Relaxed surfaces of Ta8N12Na3 (C2/m)

Miller indices refer to the conventional cell with roughly a = 5.3 Å, b = 9.3 Å, c = 10.7 Å, beta = 99.6°. A slab's termination, or an adsorbate's site, needn't be the most stable one. Unless it was free, the lattice is the bulk crystal's, which may come from another functional.

A (001) slab (24 N, 6 Na and 16 Ta atoms), relaxed in r2SCAN with the first 16 atoms held:
46
Lattice="5.3536 0 0 -0.0008 9.2732 0 0 0 25.5069" pbc="T T F"
N 3.578 0.014 11.487
N 0.875 1.545 11.487
N 3.577 3.077 11.487
N 0.901 4.651 11.487
N 3.552 6.181 11.487
N 0.9 7.714 11.487
Ta 1.784 0 12.753
Ta 1.784 3.091 12.753
Ta 4.461 4.637 12.753
Ta 4.461 7.728 12.753
N 5.345 0.014 14.02
N 2.694 1.546 14.02
N 5.344 3.077 14.02
N 2.668 4.651 14.02
N 0.016 6.183 14.02
N 2.667 7.713 14.02
Na 0.912 1.312 7.538
Na 3.562 3.142 7.571
Na 3.547 6.407 7.554
N 4.475 1.556 9.112
N 1.794 3.074 9.231
N 4.44 4.651 9.223
N 1.792 6.185 9.157
N 1.777 0.005 9.273
N 4.45 7.716 9.266
Ta 5.304 0.026 10.241
Ta 0.042 6.171 10.187
Ta 2.735 1.54 10.289
Ta 0.009 3.042 10.271
Ta 2.646 4.673 10.282
Ta 2.613 7.715 10.265
Ta 3.56 0.049 15.236
Ta 0.834 1.552 15.218
Ta 0.955 4.649 15.242
Ta 0.922 7.691 15.225
Ta 3.619 3.066 15.266
Ta 3.525 6.194 15.32
N 1.791 3.086 16.234
N 4.471 4.649 16.241
N 1.775 0.017 16.276
N 1.776 6.18 16.349
N 4.482 7.714 16.284
N 4.447 1.535 16.395
Na 0.006 9.222 17.936
Na 2.656 1.78 17.969
Na 0.021 5.957 17.953

A (001) slab (12 N, 3 Na and 8 Ta atoms), relaxed in r2SCAN with the first 8 atoms held:
23
Lattice="5.354 0 0 2.677 4.6362 0 0 0 23.8586" pbc="T T F"
Ta 5.305 0 10.264
Ta 2.702 1.504 10.266
Ta 5.379 3.133 10.266
N 1.801 0 11.487
N 4.454 1.53 11.487
N 7.131 3.106 11.487
Ta 0.892 1.545 12.753
Ta 3.569 3.091 12.753
Na 1.767 0 7.518
Na 4.471 1.561 7.517
Na 1.794 3.075 7.517
N 3.57 0 9.05
N 0.892 1.545 9.174
N 3.569 3.091 9.174
N 0.041 0 14.087
N 2.657 1.581 14.087
N 5.334 3.055 14.087
Ta 1.807 0 15.385
Ta 4.453 1.527 15.389
Ta 7.13 3.109 15.389
N 3.57 0 16.316
N 0.893 1.545 16.274
N 3.57 3.091 16.274

A (13-3) slab (60 N, 15 Na and 40 Ta atoms), relaxed in r2SCAN:
115
Lattice="9.2732 0 0 -3.0916 12.7851 0 0 0 24.2641" pbc="T T F"
N 1.53 8.436 7.341
Na 3.041 6.34 7.418
Na 6.16 6.442 7.446
N 4.648 8.424 7.434
Na 0.006 6.319 7.451
N -1.579 8.451 7.472
N 4.632 1.533 7.581
N -1.479 11.217 7.601
N 4.493 11.214 7.602
N 1.488 11.333 7.636
N 1.573 1.511 7.666
Ta -0.027 9.598 7.727
Ta 3.13 9.554 7.685
Ta 6.187 9.757 7.727
N 7.62 1.552 7.76
N 1.489 4.329 7.791
N 4.658 4.416 7.843
Ta 0.042 2.883 7.885
N 7.692 4.332 7.871
Ta -0.164 12.766 7.913
Ta 3.126 12.763 7.901
Ta 3.087 3.004 8.033
Ta 6.108 3.018 8
N 3.069 9.731 9.642
N -0.008 9.806 9.657
N 6.168 9.774 9.674
Ta -1.629 11.293 9.803
Ta 4.574 11.313 9.792
N 6.005 0.088 9.921
N -0.089 2.987 9.877
Ta 4.474 4.698 9.931
Ta 7.719 4.717 9.909
Na 1.554 7.841 9.862
Na -1.596 7.915 9.893
Na 4.653 7.892 9.913
Ta 1.639 11.229 9.862
N 0.031 12.734 9.944
Ta 7.706 1.335 9.966
Ta 1.617 1.578 9.956
N 3.292 2.955 9.995
N 6.268 3.043 9.953
Ta 1.586 4.437 10.037
N -0.035 6.001 10.028
N -3.045 12.774 9.96
N 3.074 6.027 10.095
N 6.175 5.951 10.067
N 1.523 11.235 11.945
Ta 3.093 12.629 11.941
Ta 3.089 3.035 12.046
N 4.668 4.537 12.043
Ta 0.044 6.129 12.042
N -1.583 11.311 11.984
N 4.666 11.276 11.987
Ta -0.012 12.658 11.966
N 7.754 1.41 12.115
N 1.518 4.568 12.149
N 7.72 4.57 12.064
Na -0.012 9.371 12.146
Na 3.09 9.382 12.132
Na 6.193 9.392 12.118
N 1.553 1.408 12.2
N 4.605 1.441 12.221
Ta 6.183 2.943 12.218
Ta 6.136 12.634 12.222
Ta 3.088 6.134 12.323
Ta 6.192 6.105 12.298
N -1.51 7.452 12.28
N 1.515 7.487 12.277
N 4.657 7.528 12.319
N 3.097 0.027 14.197
Ta 7.687 1.541 14.227
N 3.106 12.736 14.169
N -3.058 12.762 14.237
Ta 4.798 1.28 14.333
N 3.004 2.935 14.311
N 5.98 3.023 14.269
Ta 7.655 4.4 14.309
Ta 1.566 4.643 14.298
N 3.267 5.89 14.343
N -0.048 5.989 14.304
N 6.149 6.029 14.32
Ta 1.553 1.261 14.355
N 0.088 2.991 14.387
Ta 4.542 7.534 14.402
Na -1.497 10.848 14.371
Na 1.527 10.871 14.351
Na 4.627 10.922 14.402
Ta -1.463 7.47 14.461
Ta 1.606 7.45 14.472
N 0.013 8.989 14.59
N 3.112 9.032 14.622
N 6.189 8.957 14.607
Ta 6.185 2.974 16.231
Ta 3.164 2.96 16.264
N 1.58 1.646 16.393
N 4.614 1.562 16.421
Ta -0.043 3.095 16.379
Ta 3.055 6 16.363
Ta 6.344 5.997 16.351
N 7.783 1.649 16.473
N 1.652 4.426 16.504
Ta -0.007 9.006 16.537
Ta 6.208 9.165 16.537
N 7.7 4.467 16.599
N 4.693 7.43 16.628
Ta 3.051 9.209 16.579
N 4.64 4.445 16.683
N -1.614 7.546 16.663
N 1.688 7.549 16.662
N -1.514 10.312 16.792
N 1.532 10.339 16.83
Na 0.021 12.321 16.818
Na 3.14 12.423 16.846
Na 6.175 12.444 16.813
N 4.65 10.327 16.923

A (101) slab (60 N, 15 Na and 40 Ta atoms), relaxed in r2SCAN with the first 23 atoms held:
115
Lattice="9.2725 0 0 0 12.7855 0 0 0 24.2646" pbc="T T F"
N 3.09 0.046 11.892
N 6.182 0.046 11.892
Ta 1.504 1.41 12.02
Ta 7.769 1.41 12.02
N 0 12.743 11.953
Ta 4.636 1.449 12.082
N 0 2.926 12.086
N 3.106 2.94 12.106
N 6.167 2.94 12.106
Ta 1.545 4.484 12.132
Ta 7.727 4.484 12.132
Na 1.56 10.877 12.132
Na 4.636 10.877 12.132
Na 7.713 10.877 12.132
N 0 6.042 12.179
N 3.106 6.029 12.159
N 6.167 6.029 12.159
Ta 4.636 7.519 12.183
Ta 1.504 7.558 12.244
Ta 7.769 7.558 12.244
N 0 9.011 12.312
N 3.09 8.922 12.373
N 6.182 8.922 12.373
N 0 9.962 7.313
Na 1.538 7.866 7.37
Na 7.735 7.866 7.37
Na 4.636 7.922 7.483
N 3.103 9.925 7.462
N 6.169 9.925 7.462
N 2.973 12.711 7.546
N 6.299 12.711 7.546
N 0 3.052 7.591
N 0 5.986 7.631
N 0 0.068 7.662
N 3.026 3.079 7.676
N 6.246 3.079 7.676
Ta 1.581 11.087 7.693
Ta 7.691 11.087 7.693
Ta 4.636 11.239 7.703
Ta 1.687 1.504 7.884
Ta 7.586 1.504 7.884
Ta 4.636 4.406 7.863
N 3.121 5.883 7.901
N 6.151 5.883 7.901
Ta 1.414 4.563 8.006
Ta 7.859 4.563 8.006
N 1.524 11.294 9.641
N 7.748 11.294 9.641
N 4.636 11.266 9.655
Ta 3.138 0.031 9.754
Ta 6.135 0.031 9.754
N 4.636 4.482 9.833
Ta 0 12.745 9.84
N 1.443 1.498 9.95
N 4.636 1.486 9.862
N 7.83 1.498 9.95
Ta 3.072 2.92 9.903
Ta 6.201 2.92 9.903
Ta 0 5.962 9.921
Ta 3.041 6.198 9.921
Ta 6.232 6.198 9.921
Na 0 9.326 9.881
Na 3.102 9.41 9.927
Na 6.171 9.41 9.927
N 1.647 4.518 10.012
N 7.626 4.518 10.012
N 1.558 7.473 10.108
N 4.636 7.465 10.07
N 7.714 7.473 10.108
N 1.558 1.495 14.157
N 4.636 1.503 14.195
N 7.714 1.495 14.157
Ta 3.041 2.77 14.344
Ta 6.232 2.77 14.344
Ta 0 3.006 14.344
N 1.647 4.45 14.253
N 7.626 4.45 14.253
N 1.443 7.47 14.315
N 7.83 7.47 14.315
Na 3.102 12.344 14.337
Na 6.171 12.344 14.337
N 4.636 4.487 14.432
Ta 3.072 6.049 14.362
Ta 6.201 6.049 14.362
N 4.636 7.483 14.403
Ta 0 9.009 14.424
Na 0 12.428 14.384
Ta 3.138 8.937 14.511
Ta 6.135 8.937 14.511
N 1.524 10.46 14.623
N 4.636 10.487 14.61
N 7.748 10.46 14.623
Ta 1.414 4.405 16.259
Ta 7.859 4.405 16.259
N 3.121 3.085 16.364
N 6.151 3.085 16.364
Ta 4.636 4.563 16.402
Ta 1.687 7.465 16.38
Ta 7.586 7.465 16.38
N 0 2.983 16.634
N 3.026 5.89 16.588
N 6.246 5.89 16.588
N 0 8.901 16.602
Ta 4.636 10.515 16.561
Ta 1.581 10.667 16.572
Ta 7.691 10.667 16.572
N 0 5.916 16.674
N 2.973 9.042 16.718
N 6.299 9.042 16.718
Na 4.636 1.047 16.782
N 3.103 11.828 16.802
N 6.169 11.828 16.802
Na 1.538 1.102 16.895
Na 7.735 1.102 16.895
N 0 11.792 16.952
